Relaxed crystal structures

CaCd3S4 (P-43m), relaxed in r2SCAN+rVV10:
{"group": "P-43m", "cell": {"a": 5.952}, "sites": [["Ca", "1a", 0, 0, 0], ["Cd", "3c", 0, 0.5, 0.5], ["S", "4e", 0.2595, 0.2595, 0.2595]]}
